Relaxed structures from a DFT study of these cases:
- Si on In's site with added H near the interface of amorphous HfO2 on amorphous In2O3
- Si on In's site near the interface of amorphous HfO2 on amorphous In2O3

They can include metastable forms and reference structures, such as a clean host or a free molecule. Learned potentials proposed many of the starting structures, and made any amorphous part.

A periodic cell (Hf40In51O158Si, charge +3), relaxed in r2SCAN:
250
Lattice="11 0 0 0 11 0 0 0 26.2338" pbc="T T T"
O 10.887 9.518 0.018
Hf 5.395 5.518 0.195
O 5.836 9.519 0.247
O 9.511 7.219 0.313
Hf 7.716 8.217 0.267
O 10.933 4.593 0.426
O 1.087 0.867 0.532
In 9.808 0.244 0.633
O 3.777 6.549 0.585
O 7.722 0.899 0.738
In 1.703 5.756 0.762
O 2.71 3.731 0.969
O 2.806 9.736 1.124
In 0.763 2.903 1.321
In 5.738 0.391 1.396
In 4.342 8.368 1.46
O 3.799 1.333 1.591
O 8.657 9.432 1.721
O 6.531 7.473 1.843
O 9.909 2.012 1.855
In 10.659 8.431 1.947
In 7.942 2.888 1.996
O 5.564 4.716 1.999
O 1.442 7.397 2.162
In 2.146 0.209 2.452
O 6.118 2.089 2.643
In 4.226 3.138 2.665
O 1.028 4.887 2.867
O 8.259 4.743 2.98
O 0.186 10.3 3.077
O 1.374 2.031 3.235
O 5.615 10.225 3.25
In 6.526 5.944 3.4
O 4.211 7.571 3.433
In 7.399 9.085 3.356
In 10.126 5.415 3.566
In 2.356 6.547 3.815
O 9.907 7.532 3.756
In 10.32 1.478 3.872
O 8.28 1.999 4.089
O 3.544 4.532 4.152
O 2.669 10.628 4.5
In 6.373 0.959 4.572
In 1.614 3.667 4.585
O 4.391 1.99 4.658
O 7.06 7.525 4.657
O 10.463 3.509 4.753
In 4.206 9.101 4.877
In 0.775 9.671 5.027
O 7.835 10.367 5.002
O 6.428 4.918 5.342
O 2.215 8.142 5.345
In 8.299 3.589 5.486
O 1.352 5.646 5.543
O 9.177 5.553 5.632
O 10.707 0.557 5.683
In 8.925 7.598 5.706
In 4.798 3.677 5.822
In 3.24 0.908 6.13
O 5.066 10.656 6.224
O 6.746 2.315 6.275
O 1.915 2.642 6.391
O 10.33 8.991 6.475
O 4.618 7.89 6.658
In 8.964 10.671 6.668
In 10.794 5.006 6.863
In 6.074 6.348 6.921
In 2.665 6.771 6.999
O 4.217 5.193 7.211
O 7.472 8.004 7.287
In 0.36 1.725 7.441
O 9.7 3.217 7.421
O 4.231 2.315 7.562
O 1.901 10.973 7.59
In 5.71 9.359 7.849
In 6.066 1.453 8.056
O 1.54 5.062 8.12
O 10.074 6.51 8.167
O 10.186 0.242 8.327
O 7.436 10.799 8.29
In 2.994 3.701 8.512
In 0.443 9.37 8.464
O 7.257 5.392 8.551
O 1.709 7.75 8.564
In 8.332 7.254 9.052
O 4.743 10.961 9.133
O 1.477 2.298 9.334
In 8.735 3.664 9.281
O 5.667 7.855 9.325
O 6.854 2.71 9.465
In 2.619 0.5 9.551
In 0.628 6.161 9.61
O 9.661 8.959 9.616
In 8.882 10.998 9.956
In 6.043 4.607 10.089
O 4.053 4.387 10.154
O 10.345 4.566 10.178
O 1.34 10.083 10.364
O 9.394 1.946 10.651
Si 5.181 7.828 10.869
In 0.334 2.944 11.098
O 8.091 7.33 11.084
O 3.557 7.553 11.074
In 5.234 0.226 11.152
O 3.462 1.178 11.395
O 0.576 7.151 11.43
O 7.622 4.383 11.456
O 1.668 4.66 11.608
O 5.648 6.37 11.553
O 5.672 9.222 11.595
In 9.801 8.291 11.718
In 1.977 8.728 11.775
In 3.593 5.446 11.943
O 9.004 10.247 11.951
O 6.89 0.879 12.074
In 8.206 2.615 12.382
In 7.583 6.104 12.674
O 0.892 1.588 12.754
O 10.178 3.693 12.922
In 0.152 5.524 12.893
In 2.955 2.352 13.095
O 4.454 3.798 13.096
O 0.288 9.088 13.221
In 7.317 10.208 13.284
O 9.49 6.889 13.389
O 3.18 9.187 13.431
In 10.436 10.958 13.351
O 6.154 8.482 13.876
O 9.207 1.516 13.966
O 3.617 6.276 13.951
O 7.111 3.175 14.156
O 1.616 3.851 14.227
O 6.596 5.846 14.482
O 3.691 1.009 14.553
Hf 0.077 2.635 14.58
O 8.886 9.399 14.622
Hf 4.243 8.07 14.7
Hf 5.448 4.111 14.83
O 0.688 6.325 14.786
In 2.221 10.48 14.782
O 6.911 0.264 15.106
Hf 10.445 7.969 15.124
O 0.485 0.547 15.162
O 6.315 8.407 15.363
Hf 2.386 5.431 15.495
Hf 7.963 2.085 15.663
O 9.608 3.528 15.668
O 1.227 8.823 15.681
O 3.604 3.817 15.888
O 3.838 9.695 16.059
Hf 4.92 0.604 16.208
O 9.123 6.37 16.175
O 5.905 2.502 16.297
O 3.378 7.12 16.327
Hf 7.147 6.671 16.382
Hf 8.11 9.977 16.505
O 9.196 0.702 16.61
O 0.897 2.491 16.595
O 5.728 5.218 16.678
O 9.869 8.908 16.927
Hf 9.367 4.653 17.314
Hf 0.135 0.83 17.428
O 1.791 5.031 17.372
Hf 2.308 8.519 17.394
O 8.04 3.125 17.534
O 7.24 8.328 17.485
O 6.296 10.78 17.461
O 3.578 1.082 17.576
Hf 2.586 3.097 17.656
O 1.35 10.302 17.971
Hf 6.269 3.914 18.063
O 0.782 7.415 18.114
O 7.645 5.57 18.23
O 4.423 3.339 18.552
O 10.633 4.436 18.773
O 8.53 10.14 18.781
O 1.498 1.65 18.946
O 10.062 1.538 19.023
Hf 10.176 8.587 18.975
Hf 6.536 9.64 19.099
O 3.205 9.012 19.194
Hf 2.918 0.114 19.421
Hf 1.26 5.784 19.367
O 5.815 7.842 19.521
O 2.147 3.857 19.62
O 3.186 6.235 19.616
O 8.989 7.278 19.811
O 4.968 10.736 19.874
Hf 0.23 2.912 20.142
O 6.119 4.47 20.09
Hf 7.121 6.402 20.265
Hf 8.938 0.529 20.409
O 10.533 9.971 20.368
Hf 4.099 3.628 20.524
O 7.209 1.776 20.554
O 0.439 7.491 20.591
Hf 4.028 7.628 20.608
O 3.645 1.666 20.796
O 7.197 10.212 21.016
O 0.313 4.925 21.155
O 1.97 10.689 21.225
O 9.581 2.451 21.319
O 8.461 5.118 21.256
Hf 5.642 0.749 21.533
O 5.469 6.607 21.624
Hf 7.48 3.456 21.81
Hf 0.867 9.094 21.835
Hf 9.882 6.537 21.862
O 1.092 2.453 21.977
O 3.205 4.694 21.951
O 7.817 7.55 21.99
O 5.39 2.828 22.122
O 2.744 7.986 22.118
O 9.272 0.124 22.37
O 10 8.521 22.675
O 4.264 10.885 22.708
Hf 2.5 1.055 22.815
Hf 8.027 9.546 22.889
Hf 1.316 4.438 23.007
O 6.508 4.745 23.207
O 0.55 6.425 23.224
Hf 10.235 1.748 23.272
O 6.771 0.287 23.477
O 8.224 2.733 23.482
Hf 6.601 6.747 23.477
Hf 4.454 4.386 23.572
O 6.169 8.784 23.641
O 0.818 0.528 23.758
O 3.002 2.811 23.795
O 9.08 6.284 23.911
O 1.159 8.98 23.895
O 10.758 3.627 23.992
Hf 2.642 7.282 24.117
O 4.669 6.364 24.177
O 2.53 5.219 24.427
Hf 5.041 10.286 24.533
Hf 10.449 7.868 24.738
O 3.148 0.43 24.84
O 8.567 9.032 24.816
O 9.368 1.091 25.006
O 3.535 8.906 24.952
Hf 7.437 1.757 25.087
In 9.392 4.706 25.289
O 4.965 3.843 25.471
O 5.492 1.121 25.558
O 6.886 6.58 25.569
O 1.239 7.284 25.634
Hf 1.794 10.118 25.579
In 3.536 2.244 25.863
O 7.86 3.549 26.135

A periodic cell (Hf40In51O158Si, charge +3), relaxed in r2SCAN:
250
Lattice="11 0 0 0 11 0 0 0 26.2338" pbc="T T T"
O 10.907 9.516 0.039
Hf 5.356 5.52 0.162
O 9.52 7.228 0.326
Hf 7.735 8.235 0.274
O 5.844 9.516 0.266
O 10.945 4.592 0.442
In 9.816 0.245 0.617
O 1.113 0.861 0.55
O 3.77 6.578 0.627
O 7.73 0.906 0.731
In 1.694 5.775 0.811
O 2.725 3.741 0.987
O 2.816 9.719 1.155
In 0.781 2.901 1.341
In 5.749 0.396 1.394
In 4.377 8.383 1.516
O 3.805 1.331 1.597
O 8.674 9.462 1.728
O 9.938 1.995 1.854
O 6.587 7.533 1.922
In 7.972 2.874 1.978
O 5.558 4.747 1.981
In 10.651 8.46 1.983
O 1.404 7.39 2.236
In 2.164 0.205 2.476
O 6.124 2.115 2.62
In 4.229 3.153 2.666
O 1.029 4.876 2.895
O 8.281 4.713 3.018
O 0.215 10.291 3.147
O 1.384 2.024 3.266
O 5.636 10.23 3.262
In 6.565 5.94 3.373
In 7.424 9.058 3.386
O 4.219 7.605 3.498
In 10.143 5.429 3.588
O 9.781 7.534 3.735
In 10.331 1.438 3.879
In 2.373 6.556 3.871
O 8.299 1.97 4.042
O 3.526 4.56 4.171
In 6.384 0.968 4.52
O 2.697 10.626 4.532
O 4.379 2.017 4.634
In 1.603 3.662 4.62
O 7.008 7.5 4.75
O 10.454 3.493 4.766
In 4.241 9.127 4.959
O 7.861 10.359 4.983
In 0.822 9.699 5.117
O 6.433 4.909 5.281
In 8.32 3.594 5.422
O 2.25 8.139 5.418
O 1.335 5.642 5.585
O 10.69 0.544 5.72
O 9.2 5.555 5.665
In 8.935 7.596 5.738
In 4.795 3.726 5.802
In 3.226 0.936 6.141
O 6.775 2.347 6.19
O 5.082 10.72 6.276
O 1.859 2.634 6.443
O 10.344 8.963 6.511
In 6.123 6.441 6.741
In 8.953 10.632 6.687
O 4.633 7.981 6.812
In 10.794 4.967 6.924
In 2.675 6.774 7.069
O 4.296 5.268 7.256
O 4.259 2.397 7.449
O 7.475 8.013 7.358
In 0.329 1.653 7.506
O 9.68 3.183 7.468
O 1.873 10.93 7.595
In 6.046 1.36 7.834
In 5.656 9.408 8.06
O 1.6 5.051 8.154
O 10.143 6.506 8.212
O 7.407 10.762 8.195
O 10.127 0.186 8.398
O 7.309 5.386 8.432
In 2.958 3.605 8.504
In 0.407 9.332 8.534
O 1.728 7.738 8.65
O 4.696 0.178 9.113
In 8.384 7.224 9.06
In 8.722 3.569 9.344
O 1.486 2.208 9.354
O 6.656 2.645 9.414
In 2.644 0.384 9.611
In 0.67 6.099 9.676
O 9.626 8.935 9.702
O 5.766 8.198 9.761
In 6.03 4.732 9.87
In 8.736 10.913 10.023
O 10.392 4.469 10.147
O 4.19 3.911 10.213
O 1.337 10.022 10.415
O 9.362 1.885 10.67
In 5.266 1.702 10.773
O 6.763 0.169 10.926
In 0.361 2.869 11.11
O 8.147 7.156 11.085
Si 5.226 7.728 11.198
O 7.621 4.227 11.289
O 3.592 7.425 11.252
O 3.426 1.236 11.433
O 1.706 4.67 11.524
O 5.657 6.121 11.467
O 0.556 7.128 11.464
In 9.767 8.257 11.786
In 1.976 8.667 11.816
In 3.66 5.25 11.958
O 8.861 10.158 12.104
O 6.787 0.909 12.255
In 8.322 2.603 12.429
O 5.676 8.561 12.546
In 7.718 5.877 12.621
O 0.837 1.564 12.798
O 10.182 3.712 12.916
In 0.23 5.502 12.919
O 4.516 3.575 13.025
In 2.889 2.265 13.189
O 0.257 9.048 13.27
O 9.523 6.816 13.413
In 7.106 9.914 13.377
O 3.128 9.128 13.471
In 10.291 10.852 13.507
O 9.238 1.542 14.03
O 3.879 6.047 14.007
O 7.113 3.133 14.106
O 1.606 3.861 14.19
O 6.718 5.745 14.391
O 3.634 0.965 14.621
Hf 0.067 2.619 14.612
Hf 4.356 8.019 14.615
O 8.861 9.327 14.677
Hf 5.44 4.121 14.771
O 0.77 6.334 14.781
In 2.201 10.415 14.807
O 6.9 0.224 15.087
O 6.25 8.319 15.109
O 0.472 0.517 15.198
Hf 10.452 7.924 15.168
Hf 2.45 5.418 15.505
Hf 7.945 2.104 15.676
O 9.595 3.564 15.674
O 1.205 8.806 15.731
O 3.606 3.762 15.853
O 3.878 9.673 16.062
Hf 4.921 0.572 16.213
O 9.124 6.436 16.171
O 3.391 7.139 16.234
O 5.903 2.53 16.256
Hf 7.105 6.787 16.25
Hf 8.127 9.999 16.539
O 9.19 0.737 16.62
O 0.9 2.482 16.586
O 5.717 5.298 16.585
O 9.908 8.965 16.964
Hf 9.329 4.712 17.314
Hf 0.147 0.809 17.436
O 1.855 5.029 17.375
Hf 2.358 8.512 17.377
O 8.009 3.171 17.53
O 7.265 8.362 17.48
O 6.326 10.819 17.483
O 3.613 1.086 17.606
Hf 2.595 3.073 17.653
Hf 6.242 3.998 18.001
O 1.405 10.303 17.965
O 0.813 7.413 18.119
O 7.61 5.627 18.199
O 4.42 3.39 18.526
O 10.634 4.455 18.741
O 8.544 10.152 18.804
O 1.501 1.642 18.937
O 10.068 1.538 19.023
Hf 10.206 8.586 18.985
Hf 6.551 9.64 19.101
O 3.222 8.993 19.203
Hf 2.932 0.101 19.42
Hf 1.276 5.783 19.362
O 5.826 7.843 19.529
O 2.146 3.846 19.616
O 3.209 6.219 19.629
O 9.015 7.268 19.818
O 4.976 10.722 19.883
Hf 0.23 2.92 20.128
O 6.13 4.478 20.063
Hf 7.135 6.401 20.246
Hf 8.944 0.533 20.412
O 10.56 9.974 20.372
Hf 4.109 3.638 20.506
O 7.221 1.768 20.572
O 0.461 7.493 20.604
Hf 4.044 7.619 20.621
O 3.664 1.671 20.781
O 7.202 10.207 21.026
O 0.318 4.93 21.146
O 1.992 10.683 21.231
O 9.588 2.462 21.316
O 8.465 5.125 21.261
Hf 5.647 0.75 21.528
O 5.487 6.599 21.64
Hf 7.488 3.459 21.805
Hf 0.883 9.095 21.848
O 3.211 4.686 21.943
Hf 9.887 6.546 21.862
O 1.096 2.453 21.967
O 7.831 7.557 21.994
O 5.397 2.842 22.112
O 2.759 7.977 22.136
O 9.282 0.125 22.37
O 10.014 8.525 22.686
O 4.276 10.892 22.718
Hf 2.504 1.055 22.814
Hf 8.037 9.547 22.892
Hf 1.322 4.44 23
O 6.523 4.739 23.225
O 0.542 6.418 23.24
Hf 10.245 1.751 23.262
O 6.782 0.284 23.485
O 8.233 2.731 23.475
Hf 6.63 6.739 23.488
Hf 4.464 4.377 23.558
O 0.823 0.524 23.747
O 6.187 8.776 23.662
O 3.008 2.806 23.795
O 9.064 6.291 23.925
O 1.172 8.972 23.914
O 10.77 3.627 23.994
Hf 2.653 7.279 24.134
O 4.69 6.348 24.21
O 2.545 5.218 24.413
Hf 5.052 10.283 24.535
O 3.151 0.423 24.847
Hf 10.459 7.869 24.751
O 8.588 9.046 24.83
O 9.377 1.095 24.999
O 3.551 8.903 24.965
Hf 7.444 1.756 25.077
In 9.412 4.704 25.291
O 4.963 3.825 25.46
O 5.498 1.115 25.559
O 6.874 6.597 25.612
Hf 1.817 10.104 25.604
O 1.251 7.279 25.656
In 3.536 2.237 25.868
O 7.882 3.546 26.131

A periodic cell (Hf40In51O158Si, charge +3), relaxed in r2SCAN:
250
Lattice="11 0 0 0 11 0 0 0 26.2338" pbc="T T T"
O 10.909 9.529 0.035
Hf 5.399 5.501 0.173
O 9.532 7.231 0.323
Hf 7.747 8.233 0.279
O 5.847 9.519 0.283
O 10.95 4.597 0.439
In 9.823 0.252 0.629
O 1.12 0.875 0.55
O 3.795 6.542 0.608
O 7.739 0.913 0.746
In 1.715 5.763 0.762
O 2.738 3.735 0.984
O 2.812 9.73 1.143
In 0.79 2.91 1.34
In 5.764 0.392 1.414
In 4.355 8.369 1.45
O 3.827 1.333 1.61
O 8.688 9.464 1.736
O 9.946 2.005 1.867
O 6.62 7.516 1.915
In 7.982 2.88 1.99
O 5.596 4.729 1.99
In 10.675 8.448 1.96
O 1.431 7.378 2.19
In 2.174 0.212 2.464
O 6.149 2.103 2.648
In 4.257 3.147 2.672
O 1.051 4.869 2.882
O 8.307 4.715 3.022
O 0.229 10.295 3.12
O 1.405 2.026 3.262
O 5.66 10.237 3.308
In 6.588 5.939 3.384
O 4.232 7.594 3.427
In 7.443 9.057 3.387
In 10.169 5.427 3.586
O 9.856 7.537 3.745
In 2.394 6.546 3.826
In 10.36 1.455 3.886
O 8.324 1.972 4.08
O 3.565 4.542 4.164
O 2.723 10.631 4.524
In 6.422 0.97 4.556
In 1.638 3.666 4.606
O 4.421 1.998 4.664
O 7.061 7.498 4.733
O 10.488 3.499 4.78
In 4.257 9.125 4.878
O 7.871 10.343 5.029
In 0.83 9.674 5.067
O 6.462 4.898 5.302
O 2.256 8.136 5.357
In 8.346 3.593 5.456
O 1.371 5.644 5.557
O 10.751 0.546 5.711
O 9.222 5.555 5.663
In 8.966 7.596 5.732
In 4.821 3.701 5.821
In 3.253 0.925 6.144
O 6.804 2.338 6.248
O 5.13 10.732 6.329
O 1.913 2.641 6.423
O 10.373 8.97 6.498
O 4.664 7.955 6.641
In 9.013 10.65 6.685
In 6.125 6.4 6.792
In 10.829 4.967 6.901
In 2.708 6.771 7.013
O 4.301 5.244 7.225
O 7.496 7.972 7.361
In 0.384 1.691 7.493
O 4.269 2.355 7.514
O 9.7 3.186 7.461
O 1.96 10.949 7.626
In 6.064 1.349 7.892
In 5.722 9.359 7.933
O 1.603 5.047 8.127
O 10.187 6.515 8.178
O 7.48 10.765 8.288
O 10.224 0.196 8.36
In 2.986 3.632 8.518
O 7.336 5.3 8.497
In 0.482 9.33 8.511
O 1.777 7.732 8.597
In 8.443 7.174 9.048
O 4.832 0.062 9.249
In 8.719 3.621 9.326
O 5.464 7.819 9.32
O 1.498 2.232 9.352
O 6.633 2.561 9.536
In 2.695 0.418 9.618
O 9.684 8.936 9.649
In 0.725 6.112 9.665
In 6.021 4.659 9.961
In 8.891 10.962 9.972
O 10.374 4.531 10.145
O 4.087 4.176 10.192
O 1.39 10.033 10.406
O 9.366 1.941 10.623
Si 5.019 7.633 10.841
In 5.408 1.36 10.904
O 8.046 7.304 11.045
In 0.354 2.918 11.094
O 3.432 7.337 11.13
O 7.626 4.332 11.34
O 3.456 1.332 11.39
O 0.512 7.153 11.438
O 5.608 6.224 11.477
O 1.642 4.691 11.551
O 5.505 9.03 11.624
In 9.743 8.29 11.749
In 1.953 8.671 11.841
In 3.596 5.274 12
O 8.947 10.251 11.98
O 6.924 0.965 12.131
In 8.268 2.655 12.432
In 7.594 6.05 12.621
O 0.853 1.575 12.761
O 10.177 3.7 12.911
In 0.142 5.532 12.896
O 5.883 8.703 13.03
O 4.506 3.638 13.061
In 2.908 2.296 13.189
O 0.245 9.075 13.245
O 9.464 6.875 13.379
In 7.266 10.284 13.353
In 10.395 10.938 13.411
O 3.151 9.099 13.469
O 9.217 1.539 14.011
O 3.838 6.102 14.028
O 7.127 3.228 14.165
O 1.61 3.854 14.196
O 6.652 5.846 14.422
O 3.659 0.97 14.6
Hf 0.066 2.638 14.609
O 8.861 9.422 14.639
O 0.726 6.353 14.748
Hf 4.381 8.053 14.71
Hf 5.433 4.177 14.805
In 2.217 10.417 14.795
O 6.895 0.321 15.145
Hf 10.428 7.974 15.147
O 0.496 0.545 15.172
O 6.214 8.346 15.389
Hf 2.411 5.449 15.5
Hf 7.95 2.147 15.693
O 9.616 3.587 15.677
O 1.195 8.815 15.711
O 3.592 3.807 15.874
O 3.838 9.699 16.082
Hf 4.915 0.606 16.23
O 9.135 6.462 16.174
O 5.898 2.553 16.301
Hf 7.11 6.8 16.338
O 3.357 7.144 16.285
Hf 8.105 10.01 16.533
O 9.182 0.751 16.624
O 0.892 2.494 16.594
O 5.718 5.306 16.636
O 9.914 9.019 16.936
Hf 9.347 4.734 17.316
Hf 0.131 0.827 17.435
O 1.805 5.047 17.372
Hf 2.321 8.531 17.388
O 8.03 3.195 17.539
O 6.285 10.761 17.479
O 3.607 1.115 17.614
O 7.41 8.352 17.596
Hf 2.581 3.106 17.658
Hf 6.248 3.994 18.028
O 1.396 10.331 17.959
O 0.772 7.435 18.121
O 7.626 5.628 18.231
O 4.411 3.411 18.539
O 10.624 4.47 18.764
O 8.545 10.211 18.811
O 1.496 1.662 18.947
O 10.067 1.56 19.034
Hf 10.159 8.605 18.969
Hf 6.566 9.641 19.119
O 3.194 9.011 19.212
Hf 2.924 0.12 19.421
Hf 1.258 5.805 19.369
O 5.812 7.846 19.515
O 2.138 3.87 19.624
O 3.192 6.236 19.624
O 9.02 7.272 19.851
O 4.97 10.727 19.889
Hf 0.229 2.934 20.138
O 6.124 4.488 20.084
Hf 7.131 6.413 20.257
Hf 8.946 0.557 20.422
O 10.554 9.976 20.362
Hf 4.1 3.652 20.515
O 7.217 1.784 20.575
O 0.46 7.498 20.605
Hf 4.035 7.635 20.609
O 3.663 1.684 20.787
O 7.203 10.224 21.041
O 0.312 4.942 21.161
O 1.981 10.706 21.237
O 9.586 2.478 21.33
O 8.457 5.136 21.274
Hf 5.642 0.761 21.526
O 5.483 6.621 21.637
Hf 7.483 3.471 21.817
Hf 0.879 9.103 21.831
Hf 9.887 6.555 21.862
O 1.095 2.465 21.98
O 3.208 4.707 21.955
O 7.825 7.575 22.002
O 5.392 2.852 22.122
O 2.761 7.996 22.13
O 9.294 0.135 22.38
O 10.015 8.535 22.684
O 4.278 10.903 22.723
Hf 2.504 1.067 22.82
Hf 8.043 9.56 22.901
Hf 1.321 4.453 23.01
O 6.52 4.752 23.231
O 0.555 6.437 23.242
Hf 10.247 1.765 23.275
O 6.787 0.299 23.499
O 8.232 2.745 23.489
Hf 6.618 6.756 23.483
Hf 4.463 4.387 23.565
O 6.191 8.791 23.676
O 0.83 0.549 23.777
O 3.01 2.818 23.802
O 9.079 6.303 23.927
O 1.176 8.993 23.9
O 10.767 3.643 24.001
Hf 2.658 7.292 24.12
O 4.684 6.361 24.197
O 2.538 5.229 24.435
Hf 5.057 10.299 24.539
Hf 10.467 7.879 24.741
O 3.163 0.433 24.85
O 8.597 9.056 24.835
O 9.38 1.111 25.014
O 3.556 8.909 24.971
Hf 7.446 1.766 25.088
In 9.408 4.718 25.296
O 4.978 3.823 25.46
O 5.506 1.117 25.579
O 6.884 6.604 25.602
O 1.261 7.303 25.647
Hf 1.812 10.121 25.587
In 3.546 2.24 25.873
O 7.876 3.564 26.145

A periodic cell (Hf40In51O158Si, net moment 1 μB), relaxed in r2SCAN:
250
Lattice="11 0 0 0 11 0 0 0 26.2338" pbc="T T T"
O 10.903 9.515 0.026
Hf 5.393 5.543 0.203
O 5.856 9.524 0.231
O 9.52 7.21 0.288
Hf 7.731 8.224 0.254
O 10.982 4.59 0.379
O 1.107 0.86 0.546
In 9.837 0.259 0.609
O 3.789 6.586 0.614
O 7.746 0.897 0.716
In 1.715 5.776 0.777
O 2.731 3.736 0.981
O 2.822 9.711 1.138
In 5.764 0.398 1.386
In 0.779 2.926 1.366
In 4.397 8.391 1.532
O 3.806 1.319 1.587
O 8.674 9.436 1.7
O 9.928 2.011 1.845
O 6.543 7.479 1.84
In 7.965 2.904 1.993
O 5.562 4.738 2.003
In 10.662 8.446 1.975
O 1.418 7.371 2.215
In 2.166 0.196 2.472
O 6.126 2.11 2.6
In 4.227 3.14 2.663
O 1.006 4.844 2.851
O 8.296 4.785 2.909
O 0.213 10.284 3.119
O 5.663 10.211 3.207
O 1.382 2.013 3.258
In 6.571 5.942 3.398
In 7.456 9.072 3.373
O 4.225 7.59 3.494
In 10.141 5.426 3.609
O 9.805 7.54 3.729
In 10.31 1.442 3.872
In 2.374 6.546 3.865
O 8.277 2.01 4.046
O 3.511 4.546 4.147
In 6.387 0.948 4.543
O 2.714 10.609 4.51
O 4.404 2.002 4.619
In 1.581 3.667 4.614
O 10.435 3.478 4.732
O 7.026 7.53 4.691
In 4.262 9.089 4.983
O 7.898 10.382 4.974
In 0.827 9.707 5.107
O 6.457 4.903 5.314
O 2.255 8.132 5.408
In 8.345 3.563 5.521
O 1.273 5.651 5.536
O 10.698 0.557 5.702
O 9.194 5.556 5.654
In 8.921 7.602 5.739
In 4.795 3.706 5.784
In 3.27 0.913 6.137
O 6.782 2.314 6.224
O 5.128 10.682 6.225
O 1.904 2.628 6.397
O 10.355 8.97 6.497
In 8.968 10.639 6.705
O 4.643 7.935 6.82
In 6.099 6.348 6.889
In 10.764 5.035 6.967
In 2.667 6.773 7.058
O 4.225 5.233 7.165
O 7.482 7.978 7.32
O 9.662 3.211 7.446
In 0.357 1.709 7.472
O 4.267 2.383 7.473
O 1.911 10.95 7.57
In 6.078 1.42 7.929
O 1.565 5.08 8.124
In 5.72 9.335 8.076
O 10.079 6.539 8.264
O 7.46 10.789 8.311
O 10.204 0.214 8.36
In 2.99 3.673 8.501
O 7.273 5.307 8.522
In 0.445 9.341 8.521
O 1.741 7.739 8.644
O 4.729 0.066 9.026
In 8.276 7.244 9.124
O 1.49 2.272 9.318
In 8.704 3.612 9.363
In 2.653 0.471 9.563
O 6.691 2.545 9.577
O 5.955 7.94 9.642
In 0.671 6.132 9.695
O 9.67 8.958 9.674
In 8.895 10.966 10.011
O 4.039 4.374 10.12
O 10.422 4.483 10.112
In 6.036 4.623 10.081
O 1.379 10.076 10.386
O 9.407 1.929 10.656
In 5.47 0.812 10.898
In 0.383 2.92 11.117
O 8.198 7.266 11.151
O 3.535 1.333 11.29
O 3.754 7.652 11.264
Si 5.412 8.015 11.263
O 7.712 4.366 11.376
O 5.669 9.742 11.365
O 5.704 6.216 11.502
O 0.638 7.196 11.481
O 1.713 4.748 11.588
In 9.848 8.307 11.777
In 2.072 8.754 11.799
In 3.685 5.47 11.933
O 8.86 10.194 12.016
O 6.913 1.043 12.257
In 8.255 2.657 12.424
In 7.562 6.107 12.707
O 0.974 1.653 12.779
O 10.211 3.713 12.918
In 0.218 5.532 12.94
O 5.933 8.096 13.008
In 2.996 2.334 13.066
O 4.514 3.733 13.063
In 6.968 10.067 13.122
O 0.306 9.151 13.254
O 9.55 6.868 13.442
O 3.231 9.121 13.509
In 10.132 10.803 13.623
O 9.237 1.588 14.01
O 3.886 6.09 14.062
O 7.135 3.251 14.189
O 1.613 3.925 14.241
O 3.639 0.995 14.563
Hf 0.121 2.627 14.558
O 6.709 5.823 14.561
O 8.817 9.316 14.619
Hf 4.491 8.009 14.654
In 2.184 10.426 14.719
Hf 5.432 4.173 14.812
O 0.765 6.368 14.814
O 6.842 0.219 15.052
O 0.456 0.525 15.171
Hf 10.434 7.919 15.175
Hf 2.448 5.448 15.51
O 6.236 8.373 15.587
Hf 7.934 2.094 15.654
O 9.644 3.533 15.687
O 1.188 8.833 15.705
O 3.606 3.786 15.903
O 3.817 9.722 16.074
Hf 4.891 0.565 16.172
O 9.148 6.433 16.233
O 5.893 2.508 16.293
O 3.394 7.154 16.284
Hf 7.104 6.756 16.426
Hf 8.023 9.931 16.461
O 9.133 0.67 16.572
O 0.916 2.454 16.586
O 5.684 5.278 16.71
O 9.91 9.044 16.92
Hf 9.359 4.673 17.294
Hf 2.341 8.547 17.326
Hf 0.103 0.795 17.392
O 1.824 5.036 17.384
O 8.024 3.148 17.514
O 6.264 10.714 17.454
O 3.607 1.095 17.603
Hf 2.588 3.08 17.642
O 7.527 8.309 17.697
Hf 6.246 3.934 18.034
O 1.388 10.338 17.953
O 0.771 7.441 18.103
O 7.634 5.569 18.26
O 4.415 3.354 18.56
O 10.635 4.448 18.754
O 8.531 10.235 18.819
O 1.488 1.647 18.948
Hf 10.123 8.593 18.925
O 10.055 1.56 19
Hf 6.573 9.639 19.108
O 3.182 9.004 19.196
Hf 1.258 5.805 19.341
Hf 2.914 0.114 19.391
O 5.805 7.837 19.491
O 2.139 3.859 19.624
O 3.194 6.216 19.632
O 9.044 7.231 19.865
O 4.962 10.717 19.884
Hf 0.236 2.922 20.114
O 6.112 4.471 20.093
Hf 7.13 6.401 20.237
O 10.545 9.955 20.33
Hf 8.945 0.556 20.398
Hf 4.087 3.642 20.519
O 7.207 1.781 20.559
O 0.473 7.484 20.597
Hf 4.026 7.64 20.583
O 3.653 1.673 20.79
O 7.187 10.224 21.04
O 0.307 4.937 21.151
O 1.971 10.702 21.228
O 9.589 2.47 21.306
O 8.441 5.128 21.278
Hf 5.63 0.751 21.516
O 5.48 6.622 21.614
Hf 7.46 3.466 21.806
Hf 9.888 6.546 21.84
Hf 0.872 9.095 21.805
O 1.096 2.466 21.971
O 3.202 4.703 21.962
O 7.816 7.577 21.983
O 5.382 2.836 22.128
O 2.764 7.999 22.115
O 9.296 0.127 22.358
O 10.012 8.529 22.664
O 4.273 10.899 22.716
Hf 2.498 1.059 22.812
Hf 8.039 9.557 22.883
Hf 1.313 4.454 22.999
O 6.5 4.747 23.22
O 0.565 6.44 23.232
Hf 10.243 1.767 23.252
O 6.787 0.287 23.494
O 8.22 2.728 23.462
Hf 6.6 6.756 23.455
Hf 4.451 4.389 23.58
O 6.182 8.789 23.651
O 0.821 0.556 23.761
O 3.007 2.811 23.804
O 9.085 6.301 23.9
O 1.167 8.996 23.884
O 10.744 3.65 23.969
Hf 2.649 7.291 24.104
O 4.665 6.376 24.169
O 2.53 5.227 24.43
Hf 5.054 10.293 24.537
Hf 10.464 7.878 24.727
O 3.152 0.426 24.848
O 8.592 9.049 24.814
O 3.548 8.913 24.935
O 9.385 1.107 24.989
Hf 7.45 1.762 25.079
In 9.404 4.738 25.297
O 4.958 3.864 25.483
O 5.498 1.139 25.554
O 6.885 6.591 25.559
O 1.263 7.314 25.643
Hf 1.818 10.1 25.596
In 3.536 2.242 25.871
O 7.881 3.556 26.121
